Relaxed point defects in LiNb3O8 (P-421m)

Each is one defect in a periodic cell, named by the atoms that it adds and removes. Nearby atoms may have rearranged, and its site needn't be the most stable one. Unless it was free, the lattice is the bulk crystal's, which may come from another functional.

O in place of one Li atom (Li7Nb24O65, charge -3), loosely relaxed in r2SCAN:
96
Lattice="9.4935 0 0 0 9.4935 0 0 0 12.2415" pbc="T T T"
Nb 2.447 0.144 0.642
O 8.497 1.386 0.625
O 1.04 3.408 0.609
Nb 2.342 4.892 0.584
Nb 7.038 0.135 0.725
O 3.864 1.445 0.66
O 5.771 3.372 0.723
Nb 7.121 4.978 0.73
O 3.806 6.194 0.69
O 8.543 6.254 0.662
O 0.98 8.148 0.731
O 5.73 8.078 0.738
O 1.523 1.096 2.138
O 8.15 3.881 2.119
O 6.242 0.949 2.326
Li 4.72 2.366 2.272
O 3.316 3.843 2.263
O 1.477 5.67 2.281
Li 9.491 7.103 2.256
Li 4.672 7.222 2.284
O 8.055 8.658 2.296
O 6.266 5.532 2.38
O 3.126 8.65 2.357
Nb 2.457 4.738 3.631
Nb 2.029 0.113 3.652
Nb 7.461 0.236 3.742
Nb 7.272 4.329 3.692
O 3.682 1.38 3.891
O 5.571 3.364 3.936
O 8.503 6.032 3.874
O 3.794 6.17 3.935
O 5.818 8.171 3.911
O 9.425 0.667 3.998
O 7.822 2.253 3.997
O 1.028 3.387 4
O 0.995 7.928 3.957
Nb 4.668 2.226 5.211
Nb 9.486 2.33 5.15
Nb 9.396 6.97 5.198
Nb 4.892 7.199 5.152
O 6.141 0.892 5.358
O 3.31 3.796 5.378
O 1.418 5.661 5.395
O 6.197 5.673 5.372
O 3.328 8.549 5.377
O 8.023 8.503 5.356
O 1.645 1.059 5.496
O 8.201 3.993 5.492
O 8.541 1.408 6.786
O 0.943 3.293 6.829
O 5.683 3.297 6.845
O 5.693 8.051 6.849
O 3.871 1.417 6.887
Nb 2.37 4.71 6.928
O 3.799 6.16 6.891
O 8.53 6.239 6.892
O 0.93 8.036 6.851
Nb 2.334 9.339 6.937
Nb 7.01 4.68 6.987
Nb 7.13 9.475 7.024
O 1.416 0.963 8.266
O 6.147 0.96 8.307
O 3.332 3.751 8.297
O 8.115 3.773 8.264
O 1.387 5.684 8.299
O 6.168 5.739 8.337
O 3.389 8.549 8.328
O 8.098 8.514 8.306
Nb 4.68 7.051 8.538
Nb 4.635 2.28 8.562
Nb 0.043 2.357 8.561
Nb 9.432 6.984 8.557
O 8.571 1.478 9.903
O 0.929 3.302 9.922
O 5.665 3.265 9.895
Li 2.352 4.746 9.926
O 3.796 6.197 9.932
O 5.647 8.019 9.922
O 0.876 8.058 9.891
Li 2.316 0.043 9.954
Li 7.108 0.032 9.999
O 3.788 1.458 9.964
Li 7.119 4.727 9.996
O 8.557 6.197 9.969
O 1.384 0.978 11.533
O 6.103 0.969 11.521
O 3.37 3.841 11.52
O 6.113 5.714 11.494
O 1.397 5.803 11.498
O 3.34 8.533 11.514
O 8.036 8.563 11.539
Nb 9.446 2.491 11.64
Nb 4.841 2.557 11.589
O 8.066 3.818 11.556
Nb 4.788 7.225 11.573
Nb 0.022 7.374 11.58

O in place of one Li atom (Li7Nb24O65, charge +2, atomic moments summing to 0.9 μB), loosely relaxed in r2SCAN:
96
Lattice="9.4935 0 0 0 9.4935 0 0 0 12.2415" pbc="T T T"
O 1.057 3.418 0.54
Nb 6.962 4.811 0.464
Nb 2.21 0.046 0.64
Nb 2.62 4.634 0.61
Nb 7.301 9.353 0.635
O 3.743 1.395 0.695
O 8.491 1.407 0.711
O 5.758 3.287 0.677
O 3.876 6.148 0.682
O 8.532 6.063 0.704
O 5.766 8.033 0.729
O 0.938 8.079 0.682
O 1.488 5.71 2.248
O 1.445 0.947 2.259
O 6.147 0.883 2.264
Li 4.769 2.383 2.276
O 3.257 3.812 2.323
O 6.35 5.48 2.273
Li 9.464 7.092 2.286
Li 4.743 7.179 2.268
O 3.271 8.589 2.279
O 8.032 8.575 2.332
O 8.351 3.779 2.459
O 9.492 3.137 2.599
Nb 6.974 0.035 3.647
Nb 2.396 0.059 3.61
Nb 2.388 4.953 3.644
O 0.676 3.475 3.797
O 5.793 3.307 3.91
Nb 7.055 4.921 3.928
O 8.55 6.137 3.945
O 3.849 6.171 3.852
O 0.992 8.115 3.936
O 3.804 1.373 3.952
O 8.443 1.352 4.021
O 5.727 8.027 3.956
Nb 4.742 2.468 5.236
O 3.251 3.771 5.289
O 1.44 5.663 5.311
Nb 4.624 7.209 5.301
Nb 9.482 7.262 5.269
O 6.148 0.9 5.388
O 1.411 0.985 5.358
Nb 9.357 2.178 5.39
O 8.015 3.798 5.381
O 6.15 5.696 5.399
O 8.041 8.535 5.391
O 3.273 8.562 5.354
O 3.801 1.421 6.848
O 0.889 3.306 6.848
O 5.682 3.303 6.839
O 3.801 6.146 6.811
O 0.944 8.063 6.838
O 8.498 1.41 6.894
O 8.551 6.155 6.858
O 5.651 8.01 6.856
Nb 2.428 0.076 7.024
Nb 2.266 4.693 6.952
Nb 6.98 9.429 7.013
Nb 7.215 4.757 7.059
O 1.413 5.749 8.244
O 1.378 0.955 8.313
O 6.122 0.969 8.299
O 8.085 3.74 8.349
O 3.345 3.79 8.253
O 6.109 5.666 8.304
O 3.322 8.475 8.262
O 8.093 8.522 8.279
Nb 4.779 2.468 8.591
Nb 4.646 6.981 8.592
Nb 0.043 7.201 8.593
Nb 0.01 2.355 8.677
O 3.86 1.455 9.917
O 0.931 3.312 9.942
O 5.724 3.269 9.949
Li 7.149 4.74 9.915
O 8.639 6.174 9.918
O 5.606 8 9.887
Li 2.373 0.029 9.968
O 8.555 1.443 9.975
Li 2.4 4.693 9.956
O 3.769 6.177 9.985
O 0.957 8.034 9.961
Li 7.14 9.433 9.96
O 6.135 5.738 11.388
O 6.175 0.837 11.537
O 1.37 0.982 11.482
O 3.461 3.75 11.468
O 8.073 3.796 11.502
O 1.523 5.701 11.535
O 8.13 8.44 11.505
O 3.323 8.585 11.527
Nb 4.817 2.167 11.606
Nb 0.084 6.91 11.603
Nb 4.704 7.301 11.599
Nb 9.447 2.413 11.677

O in place of one Li atom (Li7Nb24O65, charge -2, atomic moments summing to 0.9 μB), loosely relaxed in r2SCAN:
96
Lattice="9.4935 0 0 0 9.4935 0 0 0 12.2415" pbc="T T T"
Nb 2.428 0.174 0.589
O 3.865 1.452 0.641
O 1 3.346 0.551
Nb 2.181 4.792 0.628
Nb 6.91 0.068 0.675
O 8.465 1.343 0.667
O 5.769 3.38 0.739
Nb 7.123 4.984 0.698
O 8.547 6.255 0.651
O 5.695 8.038 0.69
O 3.763 6.151 0.762
O 0.984 8.162 0.751
O 1.557 1.093 2.138
O 8.158 3.902 2.119
O 6.193 0.9 2.318
Li 4.745 2.365 2.265
O 3.297 3.818 2.267
O 1.449 5.638 2.314
Li 9.486 7.132 2.267
Li 4.692 7.188 2.299
O 8.023 8.604 2.292
O 6.272 5.562 2.371
O 3.185 8.638 2.354
Nb 2.135 0.095 3.608
Nb 7.369 0.117 3.706
Nb 7.275 4.4 3.66
Nb 2.489 4.717 3.656
O 3.706 1.401 3.905
O 5.641 3.347 3.944
O 8.507 6.063 3.888
O 3.796 6.17 3.939
O 5.81 8.155 3.912
O 9.351 0.72 3.954
O 7.878 2.166 3.962
O 1.024 3.382 4.01
O 0.963 8.017 3.967
Nb 4.7 2.23 5.238
Nb 0.025 2.348 5.193
Nb 9.437 6.96 5.221
Nb 4.897 7.172 5.176
O 6.138 0.893 5.375
O 3.317 3.807 5.376
O 1.422 5.673 5.389
O 6.196 5.687 5.377
O 8.016 8.516 5.37
O 3.342 8.553 5.381
O 1.598 1.013 5.468
O 8.158 3.949 5.461
O 8.544 1.413 6.799
O 0.934 3.292 6.828
O 3.85 1.436 6.875
O 5.683 3.3 6.853
O 3.809 6.177 6.874
O 8.534 6.23 6.879
O 0.928 8.037 6.862
O 5.693 8.055 6.858
Nb 2.338 9.328 6.926
Nb 7.194 0.01 7.014
Nb 7.02 4.672 7.006
Nb 2.486 4.795 6.959
O 6.139 0.944 8.302
O 1.438 0.973 8.266
O 3.334 3.74 8.292
O 8.126 3.789 8.269
O 1.38 5.677 8.291
O 6.175 5.758 8.326
O 8.091 8.501 8.314
O 3.4 8.565 8.324
Nb 0.17 2.45 8.537
Nb 4.651 2.251 8.572
Nb 9.425 6.973 8.57
Nb 4.836 7.213 8.584
Li 2.33 0.023 9.918
O 8.598 1.516 9.89
O 0.959 3.332 9.935
O 5.651 3.28 9.888
O 3.833 6.242 9.907
O 0.876 8.052 9.888
Li 7.132 0.061 9.979
O 3.791 1.465 9.982
Li 7.123 4.732 9.986
Li 2.376 4.791 9.96
O 8.557 6.195 9.985
O 5.689 8.069 9.972
O 1.375 0.971 11.498
O 6.116 1.006 11.504
O 3.373 3.892 11.532
O 6.101 5.711 11.485
O 1.406 5.824 11.519
O 3.327 8.523 11.512
O 8.046 8.585 11.542
Nb 9.29 2.361 11.603
Nb 4.805 2.619 11.592
O 8.044 3.811 11.554
Nb 4.611 7.059 11.616
Nb 0.028 7.394 11.59

O in place of one Nb atom (Li8Nb23O65, charge -1), loosely relaxed in r2SCAN:
96
Lattice="9.4935 0 0 0 9.4935 0 0 0 12.2415" pbc="T T T"
O 5.664 3.342 0.638
O 3.784 6.179 0.632
Nb 2.428 9.283 0.635
Nb 6.903 0.085 0.667
O 3.789 1.35 0.706
Nb 7.163 4.538 0.726
Nb 2.31 4.986 0.683
O 8.476 6.13 0.697
O 0.969 8.018 0.651
O 5.684 8.094 0.675
O 8.503 1.384 0.853
O 0.975 3.372 0.877
O 1.428 0.927 2.243
O 3.299 3.823 2.238
O 6.175 5.677 2.243
Li 4.718 7.127 2.243
O 8.036 8.544 2.248
O 6.202 0.893 2.322
Li 4.729 2.359 2.272
O 7.979 3.841 2.335
O 1.484 5.675 2.32
Li 9.485 7.104 2.276
O 3.252 8.583 2.306
Li 9.446 2.396 2.505
Nb 2.28 0.128 3.666
Nb 2.394 4.542 3.687
Nb 6.982 4.923 3.742
Nb 7.258 9.398 3.682
O 8.543 1.376 3.947
O 3.721 1.466 3.934
O 0.974 3.303 3.947
O 5.718 3.355 3.913
O 3.773 6.116 3.889
O 8.525 6.155 3.928
O 5.745 8.076 3.915
O 0.918 8.15 3.92
Nb 4.856 2.313 5.243
Nb 0.106 7.066 5.246
Nb 4.61 7.182 5.17
O 6.156 5.703 5.337
O 3.293 8.565 5.302
O 1.418 0.944 5.371
O 6.159 0.911 5.354
Nb 9.345 2.394 5.441
O 3.35 3.84 5.36
O 8.03 3.831 5.37
O 1.467 5.707 5.352
O 8.036 8.517 5.37
O 8.482 1.351 6.75
O 1.001 3.342 6.751
O 3.801 6.176 6.828
O 3.813 1.481 6.866
O 5.686 3.311 6.853
O 8.583 6.202 6.861
O 0.918 8.075 6.86
O 5.68 8.062 6.852
Nb 2.32 0.188 7.025
Nb 2.372 4.622 6.994
Nb 7.145 9.394 7.018
Nb 7.212 4.784 7.068
O 3.33 8.497 8.24
O 6.189 0.977 8.315
O 3.369 3.773 8.341
O 1.437 5.716 8.302
O 6.094 5.744 8.271
O 1.459 0.902 8.396
O 7.991 3.848 8.38
O 8.122 8.525 8.354
Nb 4.636 7.102 8.45
Nb 4.898 2.441 8.554
Nb 0.156 7.179 8.559
O 9.455 2.401 9.135
Li 2.385 0.037 9.943
O 3.871 1.475 9.91
O 8.728 1.613 9.883
O 0.75 3.143 9.877
Li 2.408 4.841 9.941
O 3.829 6.191 9.938
O 8.57 6.266 9.908
O 5.655 8.004 9.891
Li 7.003 9.433 9.935
O 5.649 3.347 9.979
Li 7.185 4.718 9.98
O 0.963 8.036 9.981
O 6.17 1.045 11.491
O 3.175 3.754 11.529
O 1.301 5.661 11.494
O 6.224 5.692 11.539
Nb 4.911 7.034 11.452
O 3.386 8.51 11.494
O 8.077 8.636 11.537
O 1.431 0.976 11.555
Nb 4.504 2.396 11.569
O 8.169 3.704 11.554
Nb 9.273 7.132 11.574
Nb 0.094 2.305 11.945

O in place of one Nb atom (Li8Nb23O65, charge -3), loosely relaxed in r2SCAN:
96
Lattice="9.4935 0 0 0 9.4935 0 0 0 12.2415" pbc="T T T"
Nb 7.261 0.17 0.632
Nb 2.362 9.365 0.608
O 3.733 1.395 0.738
O 8.533 1.484 0.661
O 5.743 3.272 0.711
O 0.994 3.385 0.696
Nb 7.162 4.584 0.679
Nb 2.362 4.786 0.673
O 3.787 6.195 0.68
O 0.934 8.068 0.71
O 5.758 8.104 0.716
O 8.484 6.18 0.783
Li 0.007 2.412 2.207
O 1.423 0.923 2.261
O 6.197 0.887 2.302
Li 4.744 2.351 2.301
O 3.317 3.829 2.283
O 1.492 5.667 2.335
O 6.17 5.676 2.303
Li 0.012 7.11 2.298
Li 4.734 7.136 2.289
O 3.26 8.589 2.309
O 8.056 8.573 2.261
O 8.008 3.85 2.36
Nb 2.323 0.1 3.654
Nb 2.348 4.626 3.696
Nb 7.033 4.854 3.708
Nb 7.124 9.429 3.652
O 3.75 1.434 3.931
O 8.518 1.362 3.872
O 0.993 3.281 3.901
O 5.727 3.333 3.943
O 3.82 6.072 3.939
O 0.953 8.106 3.921
O 8.538 6.118 3.959
O 5.757 8.014 3.957
O 6.126 0.885 5.345
Nb 4.8 2.348 5.278
Nb 9.36 2.343 5.32
Nb 0.043 7.139 5.255
Nb 4.596 7.153 5.266
O 3.301 8.536 5.317
O 8.035 8.456 5.349
O 1.444 0.921 5.363
O 3.346 3.809 5.378
O 8.052 3.78 5.398
O 6.214 5.617 5.439
O 1.471 5.707 5.364
O 8.495 1.223 6.572
O 0.978 3.324 6.721
O 5.711 8.013 6.85
O 3.792 1.455 6.879
O 5.708 3.266 6.865
O 8.591 6.127 6.901
O 3.838 6.158 6.862
O 0.914 8.059 6.864
Nb 2.279 4.626 6.982
Nb 7.15 4.804 7.032
Nb 7.1 9.417 7.016
Nb 2.261 0.184 7.071
O 6.127 0.953 8.282
O 3.4 3.791 8.293
O 6.144 5.702 8.313
O 1.441 5.758 8.289
O 3.333 8.503 8.268
O 8.12 8.521 8.335
O 1.413 0.897 8.423
O 7.94 3.705 8.497
Nb 4.802 2.441 8.585
Nb 4.623 7.105 8.568
Nb 0.112 7.188 8.595
O 8.563 2.38 8.676
Li 2.375 0.023 9.942
O 3.843 1.472 9.943
O 8.595 6.229 9.937
O 5.665 7.999 9.922
Li 7.049 0.035 9.953
O 8.284 1.84 9.968
O 5.661 3.304 9.984
Li 2.441 4.813 9.967
Li 7.118 4.758 10.03
O 3.822 6.18 9.956
O 0.96 8.034 9.99
O 1.15 3.422 10.082
Nb 0.27 2.517 11.291
O 1.406 0.927 11.529
O 6.109 0.945 11.532
O 3.371 8.523 11.517
O 8.111 8.568 11.499
Nb 4.657 2.305 11.62
O 3.411 3.817 11.589
O 8.202 3.874 11.585
O 6.193 5.675 11.577
O 1.397 5.773 11.571
Nb 9.374 7.047 11.631
Nb 4.905 7.131 11.649

O in place of one Nb atom (Li8Nb23O65, charge -5), loosely relaxed in r2SCAN:
96
Lattice="9.4935 0 0 0 9.4935 0 0 0 12.2415" pbc="T T T"
Nb 2.489 0.083 0.586
O 8.512 1.442 0.645
O 0.923 3.338 0.629
Nb 2.178 4.702 0.633
Nb 7.165 0.201 0.666
O 3.857 1.454 0.731
O 5.792 3.353 0.743
Nb 7.314 4.754 0.65
O 3.75 6.156 0.698
O 8.607 6.195 0.734
O 0.996 8.146 0.747
O 5.685 8.111 0.734
Li 9.471 2.387 2.165
O 6.224 0.915 2.331
O 1.458 0.971 2.263
Li 4.794 2.389 2.286
O 3.297 3.794 2.25
O 8.027 3.901 2.326
O 1.466 5.634 2.304
O 6.186 5.736 2.28
Li 0.05 7.132 2.29
Li 4.695 7.146 2.294
O 3.296 8.622 2.33
O 8.054 8.557 2.268
Nb 2.329 0.071 3.647
Nb 2.387 4.602 3.658
Nb 7.008 4.889 3.698
Nb 7.17 9.393 3.674
O 8.536 1.377 3.911
O 3.745 1.468 3.932
O 0.984 3.317 3.916
O 5.726 3.357 3.912
O 3.77 6.122 3.902
O 8.542 6.171 3.923
O 0.934 8.149 3.922
O 5.731 8.082 3.935
O 6.154 0.925 5.339
Nb 4.816 2.336 5.254
O 1.464 5.728 5.34
O 6.173 5.72 5.303
Nb 0.069 7.082 5.258
Nb 4.62 7.136 5.258
O 3.318 8.564 5.288
O 1.434 0.954 5.366
Nb 9.37 2.363 5.353
O 3.361 3.847 5.35
O 8.051 3.826 5.359
O 8.039 8.528 5.354
O 8.476 1.347 6.716
O 1.016 3.373 6.674
O 3.818 1.472 6.839
O 3.8 6.179 6.83
O 8.572 6.21 6.835
O 5.686 8.06 6.821
O 5.702 3.284 6.862
O 0.896 8.084 6.868
Nb 2.242 0.087 7.036
Nb 2.35 4.648 6.987
Nb 7.133 9.431 6.998
Nb 7.141 4.68 7.063
O 3.366 8.517 8.246
O 6.079 0.913 8.269
O 3.379 3.766 8.302
O 1.408 5.731 8.276
O 6.112 5.766 8.275
O 8.047 8.433 8.298
O 1.56 1 8.368
O 8.102 3.971 8.354
Nb 4.682 2.27 8.575
Nb 9.439 7.006 8.578
Nb 4.71 7.136 8.608
Li 2.34 0.033 9.931
O 7.998 1.884 9.917
O 5.643 3.28 9.919
Li 7.14 4.738 9.95
O 3.813 6.188 9.941
O 0.892 8.027 9.919
O 9.01 0.819 9.973
O 3.827 1.448 9.986
O 1.065 3.392 10.025
Li 2.391 4.765 9.952
O 8.558 6.212 9.991
O 5.662 8.039 9.952
Li 7.083 9.492 9.994
Nb 0.048 2.394 11.072
O 6.075 0.95 11.54
O 8.143 3.862 11.522
O 1.4 5.789 11.526
O 3.342 8.524 11.509
O 1.501 1.004 11.571
Nb 4.815 2.527 11.621
O 3.381 3.82 11.571
O 6.181 5.692 11.574
Nb 0.043 7.293 11.622
O 8.015 8.469 11.604
Nb 4.802 7.084 11.708

O in place of one Nb atom (Li8Nb23O65, charge -2, atomic moments summing to 0.9 μB), loosely relaxed in r2SCAN:
96
Lattice="9.4935 0 0 0 9.4935 0 0 0 12.2415" pbc="T T T"
O 5.658 3.335 0.645
O 3.782 6.179 0.638
Nb 2.44 9.267 0.645
Nb 6.913 0.095 0.662
O 3.794 1.345 0.72
Nb 7.169 4.531 0.712
Nb 2.3 4.976 0.677
O 8.476 6.135 0.709
O 0.969 8.012 0.661
O 5.687 8.093 0.681
O 8.5 1.379 0.808
O 0.982 3.376 0.836
O 1.427 0.92 2.241
O 3.295 3.822 2.238
Li 4.72 7.126 2.243
O 8.038 8.549 2.249
O 6.207 0.897 2.318
Li 4.729 2.362 2.274
O 7.977 3.838 2.332
O 1.478 5.672 2.318
O 6.167 5.684 2.251
Li 9.482 7.105 2.279
O 3.254 8.581 2.328
Li 9.447 2.395 2.476
Nb 2.271 0.13 3.679
Nb 2.389 4.542 3.685
Nb 6.978 4.92 3.732
Nb 7.259 9.406 3.684
O 8.544 1.381 3.937
O 3.717 1.471 3.932
O 0.969 3.302 3.932
O 5.715 3.351 3.908
O 3.758 6.122 3.879
O 8.524 6.156 3.921
O 5.739 8.092 3.913
O 0.912 8.152 3.922
Nb 4.849 2.316 5.244
Nb 0.095 7.061 5.248
Nb 4.609 7.179 5.164
O 6.157 0.918 5.349
O 1.461 5.707 5.343
O 6.139 5.716 5.306
O 3.293 8.565 5.29
O 1.413 0.95 5.368
Nb 9.346 2.398 5.445
O 3.347 3.845 5.353
O 8.027 3.833 5.362
O 8.033 8.522 5.365
O 8.475 1.345 6.733
O 1.009 3.351 6.732
O 5.67 3.32 6.843
O 3.794 6.18 6.817
O 5.678 8.069 6.84
O 3.818 1.487 6.863
O 8.583 6.212 6.856
O 0.92 8.071 6.854
Nb 2.33 0.178 7.022
Nb 2.376 4.639 6.994
Nb 7.131 9.394 7.014
Nb 7.205 4.79 7.057
O 3.349 8.485 8.232
O 6.184 0.985 8.307
O 3.379 3.787 8.333
O 1.435 5.726 8.296
O 6.076 5.766 8.259
O 8.119 8.523 8.345
O 1.498 0.842 8.41
O 7.926 3.877 8.373
Nb 4.645 7.095 8.472
Nb 4.901 2.455 8.558
Nb 0.154 7.193 8.558
O 9.467 2.386 9.184
Li 2.395 0.028 9.945
O 3.87 1.486 9.904
Li 2.365 4.801 9.942
O 8.575 6.268 9.906
O 5.658 8.008 9.9
Li 7.052 9.482 9.935
O 8.72 1.567 9.983
O 0.801 3.146 9.973
O 5.649 3.35 9.991
Li 7.196 4.711 9.975
O 3.824 6.186 9.95
O 0.96 8.036 9.988
O 6.149 1.031 11.49
O 3.198 3.766 11.535
O 1.311 5.682 11.495
O 6.224 5.691 11.538
Nb 4.91 7.032 11.467
O 3.395 8.503 11.492
O 8.064 8.614 11.54
O 1.467 0.945 11.592
Nb 4.507 2.388 11.578
O 8.158 3.72 11.576
Nb 9.273 7.128 11.58
Nb 0.12 2.283 11.877

O in place of one Nb atom (Li8Nb23O65, charge -4, atomic moments summing to 0.9 μB), loosely relaxed in r2SCAN:
96
Lattice="9.4935 0 0 0 9.4935 0 0 0 12.2415" pbc="T T T"
Nb 2.512 0.04 0.6
Nb 7.172 0.237 0.649
O 8.531 1.46 0.642
O 0.972 3.365 0.611
O 3.876 1.43 0.719
O 5.791 3.352 0.73
Nb 7.311 4.73 0.691
Nb 2.236 4.799 0.659
O 3.763 6.17 0.685
O 8.566 6.223 0.715
O 0.995 8.142 0.739
O 5.719 8.126 0.693
Li 0 2.405 2.188
O 8.054 8.567 2.247
O 6.229 0.917 2.315
O 1.457 0.97 2.264
Li 4.792 2.385 2.292
O 3.298 3.805 2.256
O 8.034 3.905 2.331
O 1.465 5.642 2.309
O 6.184 5.723 2.286
Li 0.035 7.136 2.295
Li 4.707 7.152 2.288
O 3.292 8.624 2.33
Nb 2.311 0.084 3.656
Nb 2.376 4.577 3.678
Nb 6.991 4.895 3.732
Nb 7.176 9.39 3.662
O 8.528 1.371 3.914
O 3.734 1.465 3.941
O 0.972 3.308 3.915
O 5.726 3.344 3.915
O 3.757 6.121 3.903
O 8.533 6.167 3.929
O 0.928 8.144 3.927
O 5.727 8.077 3.925
Nb 4.603 7.148 5.237
O 6.144 0.912 5.339
Nb 4.82 2.327 5.261
O 1.457 5.716 5.345
O 6.161 5.712 5.314
Nb 0.067 7.079 5.261
O 3.305 8.563 5.3
O 1.422 0.95 5.373
Nb 9.349 2.348 5.371
O 3.353 3.842 5.352
O 8.046 3.823 5.367
O 8.03 8.518 5.352
O 8.464 1.34 6.726
O 1.005 3.354 6.691
O 3.795 6.172 6.83
O 5.675 8.052 6.824
O 3.799 1.47 6.854
O 5.699 3.281 6.858
O 8.572 6.19 6.852
O 0.889 8.085 6.865
Nb 2.334 4.633 6.99
Nb 7.112 9.404 6.991
Nb 2.234 0.102 7.052
Nb 7.158 4.674 7.083
O 3.35 8.509 8.249
O 6.094 0.913 8.28
O 3.382 3.77 8.302
O 1.412 5.733 8.278
O 6.108 5.75 8.281
O 8.043 8.442 8.31
O 1.499 0.966 8.392
O 8.069 3.899 8.375
Nb 4.706 2.289 8.574
Nb 9.459 7.026 8.578
Nb 4.656 7.084 8.57
Li 2.39 -0.001 9.932
O 9.001 0.905 9.906
O 8.071 1.879 9.902
O 5.657 3.285 9.92
O 3.799 6.172 9.941
O 0.895 8.045 9.921
O 5.63 8.001 9.935
O 3.828 1.456 9.974
O 1.076 3.404 10
Li 2.406 4.793 9.955
Li 7.129 4.76 9.961
O 8.563 6.213 9.979
Li 6.951 9.364 9.967
Nb 0.167 2.484 11.179
O 6.126 0.987 11.487
O 8.172 3.858 11.547
O 1.396 5.796 11.522
O 3.344 8.512 11.505
O 8.055 8.55 11.533
O 1.505 1.01 11.589
Nb 4.784 2.532 11.616
O 3.379 3.83 11.564
O 6.181 5.677 11.571
Nb 0.023 7.294 11.621
Nb 4.861 7.087 11.665

Li in place of one O atom (Li9Nb24O63, charge +3), loosely relaxed in r2SCAN:
96
Lattice="9.4935 0 0 0 9.4935 0 0 0 12.2415" pbc="T T T"
Nb 7.142 0.11 0.624
O 5.709 3.35 0.603
Nb 6.959 4.786 0.633
O 3.947 6.271 0.649
O 1.004 8.099 0.553
Nb 2.273 0.045 0.657
O 3.851 1.327 0.735
O 8.571 1.44 0.7
Nb 2.638 5.019 0.656
O 5.746 8.157 0.746
O 8.601 6.107 0.873
O 3.297 3.762 2.198
Li 4.813 7.188 2.243
Li 0.178 7.44 2.219
O 3.25 8.552 2.242
O 1.432 0.897 2.31
O 6.26 0.91 2.302
Li 9.29 2.131 2.325
Li 4.763 2.286 2.281
O 8.008 3.773 2.323
O 1.574 5.62 2.256
O 6.181 5.629 2.283
O 8.104 8.579 2.266
Li 9.36 5.037 2.425
Nb 7.161 9.394 3.635
Nb 2.541 4.595 3.703
Nb 6.996 4.609 3.694
Nb 2.412 9.429 3.659
O 0.903 3.39 3.823
O 8.515 1.349 3.926
O 3.77 1.357 3.923
O 5.613 3.31 3.913
O 8.553 6.021 3.879
O 3.79 6.096 3.932
O 0.979 8.065 3.943
O 5.696 8.067 3.859
Nb 0.047 2.315 5.155
Nb 9.47 7.021 5.191
Nb 4.824 7.096 5.217
O 6.2 0.893 5.344
O 1.441 0.95 5.347
Nb 4.773 2.204 5.309
O 3.276 3.74 5.349
O 8.027 3.75 5.347
O 1.458 5.638 5.338
O 6.196 5.677 5.343
O 3.318 8.521 5.349
O 8.056 8.477 5.341
O 3.795 1.398 6.849
O 8.569 1.396 6.821
O 0.927 3.303 6.82
O 5.667 3.303 6.827
O 8.58 6.13 6.843
O 3.822 6.155 6.842
O 0.951 8.019 6.847
O 5.691 8.033 6.822
Nb 7.229 4.705 6.968
Nb 2.394 4.784 6.963
Nb 2.417 9.395 6.956
Nb 7.138 9.433 6.992
O 6.158 0.971 8.239
O 1.418 0.914 8.285
Nb 0.121 2.354 8.347
O 8.087 3.711 8.293
O 3.34 3.752 8.263
O 1.418 5.692 8.299
O 6.157 5.671 8.268
O 3.359 8.457 8.273
O 8.115 8.487 8.297
Nb 4.735 6.973 8.525
Nb 4.842 2.462 8.552
Nb 0.107 7.184 8.586
O 8.512 1.392 9.818
O 5.687 8.074 9.833
O 3.864 1.472 9.904
O 0.846 3.211 9.889
Li 7.118 4.801 9.917
O 8.621 6.194 9.932
Li 2.477 9.444 9.875
Li 7.097 9.469 9.899
O 5.671 3.331 9.954
Li 2.328 4.657 9.985
O 3.892 6.218 9.994
O 0.956 8.025 9.978
Nb 9.247 2.254 11.29
O 6.188 0.991 11.488
O 6.251 5.841 11.518
Nb 4.87 7.436 11.488
O 3.371 8.62 11.498
Nb 4.61 2.299 11.569
O 3.224 3.693 11.606
O 1.348 5.581 11.629
Nb 9.353 6.981 11.62
O 8.076 8.477 11.574
O 1.414 1.288 11.724
O 8.252 3.837 11.677
